Relaxed structures from a DFT study of the Si-terminated fluorite CoSi2(111) / 11.4 C atoms per nm² / Si-terminated fluorite CoSi2(111) junction

They can include metastable forms and reference structures, such as a clean host or a free molecule. Learned potentials proposed many of the starting structures, and made any amorphous part.

One of the parted halves (7 C, 22 Co and 44 Si atoms), relaxed in r2SCAN with the first 30 atoms held:
73
Lattice="6.5102 0 0 -3.2551 9.3966 0 0 0 41" pbc="T T F"
Si 2.17 0 6.5
Si 5.425 1.879 6.5
Si 2.17 3.759 6.5
Si -1.085 5.638 6.5
Si 2.17 7.517 6.5
Co 0 0 7.267
Co 3.255 1.879 7.267
Co 0 3.759 7.267
Co 3.255 5.638 7.267
Co 0 7.517 7.267
Si 4.34 0 8.034
Si 1.085 1.879 8.034
Si 4.34 3.759 8.034
Si 1.085 5.638 8.034
Si -2.17 7.517 8.034
Si 0 0 9.569
Si 3.255 1.879 9.569
Si 0 3.759 9.569
Si 3.255 5.638 9.569
Si 0 7.517 9.569
Co 4.34 0 10.336
Co 1.085 1.879 10.336
Co 4.34 3.759 10.336
Co 1.085 5.638 10.336
Co -2.17 7.517 10.336
Si 2.17 0 11.103
Si 5.425 1.879 11.103
Si 2.17 3.759 11.103
Si -1.085 5.638 11.103
Si 2.17 7.517 11.103
Si 1.088 1.871 12.635
Si 4.344 3.76 12.638
Si 1.086 5.65 12.63
Si -2.169 7.524 12.635
Si 1.093 9.391 12.642
Co 5.43 1.879 13.42
Co 2.168 3.774 13.394
Co -1.081 5.648 13.4
Co 2.177 7.515 13.429
Co -1.079 9.387 13.426
Si 3.249 1.886 14.134
Si -0.006 3.766 14.16
Si 3.273 5.655 14.18
Si 0.015 7.514 14.191
Si 3.244 9.394 14.181
Si 2.188 3.838 15.608
Si -1.074 5.633 15.641
Si 5.365 1.881 15.685
Si 2.193 7.489 15.7
Si -1.101 9.35 15.675
Co 3.186 1.94 16.452
Co 0.004 3.786 16.515
Co 3.19 9.367 16.516
Co 3.321 5.639 16.558
Co 0.026 7.472 16.563
Si 1.026 1.884 16.926
Si 4.212 0.054 17.137
Si 1.125 5.65 17.195
Si 4.357 3.701 17.255
Si -2.074 7.555 17.318
Co 2.152 3.754 18.008
Co -1.075 5.616 18.102
C 0.824 0.858 18.639
C -2.632 8.813 18.55
Si 2.606 1.636 18.76
Si -0.101 3.429 18.846
Si 3.092 5.73 18.876
Si 0.268 7.576 18.957
C 3.795 0.221 19.163
C -0.372 1.511 19.227
C 2.672 8.529 19.242
C 2.079 7.268 19.322
C 5.205 0.43 19.412

One of the parted halves (20 Co and 40 Si atoms), relaxed in r2SCAN with the first 30 atoms held:
60
Lattice="6.5102 0 0 -3.2551 9.3966 0 0 0 41" pbc="T T F"
Si 1.014 1.622 26.917
Si 4.269 3.501 26.917
Si 1.014 5.38 26.917
Si -2.241 7.26 26.917
Si 1.014 9.139 26.917
Co 5.354 1.622 27.684
Co 2.099 3.501 27.684
Co -1.156 5.38 27.684
Co 2.099 7.26 27.684
Co -1.156 9.139 27.684
Si 3.184 1.622 28.452
Si -0.071 3.501 28.452
Si 3.184 5.38 28.452
Si -0.071 7.26 28.452
Si 3.184 9.139 28.452
Si 5.354 1.622 29.986
Si 2.099 3.501 29.986
Si -1.156 5.38 29.986
Si 2.099 7.26 29.986
Si -1.156 9.139 29.986
Co 3.184 1.622 30.753
Co -0.071 3.501 30.753
Co 3.184 5.38 30.753
Co -0.071 7.26 30.753
Co 3.184 9.139 30.753
Si 1.014 1.622 31.521
Si 4.269 3.501 31.521
Si 1.014 5.38 31.521
Si -2.241 7.26 31.521
Si 1.014 9.139 31.521
Si 5.358 1.613 20.918
Si 2.102 3.492 20.918
Si -1.153 5.372 20.917
Si 2.102 7.251 20.918
Si -1.153 9.13 20.919
Co 3.187 1.614 21.569
Co -0.068 3.494 21.568
Co 3.186 5.372 21.569
Co -0.068 7.252 21.569
Co 3.187 9.131 21.57
Si 1.016 1.615 22.322
Si 4.271 3.494 22.323
Si 1.016 5.373 22.323
Si -2.239 7.252 22.323
Si 1.016 9.132 22.322
Si 3.183 1.615 23.855
Si -0.072 3.495 23.854
Si 3.183 5.374 23.854
Si -0.072 7.253 23.855
Si 3.183 9.132 23.856
Co 1.013 1.616 24.624
Co 4.268 3.495 24.625
Co 1.013 5.374 24.624
Co -2.243 7.253 24.624
Co 1.012 9.133 24.625
Si 5.353 1.616 25.368
Si 2.098 3.495 25.368
Si -1.157 5.375 25.368
Si 2.098 7.254 25.369
Si -1.158 9.133 25.368
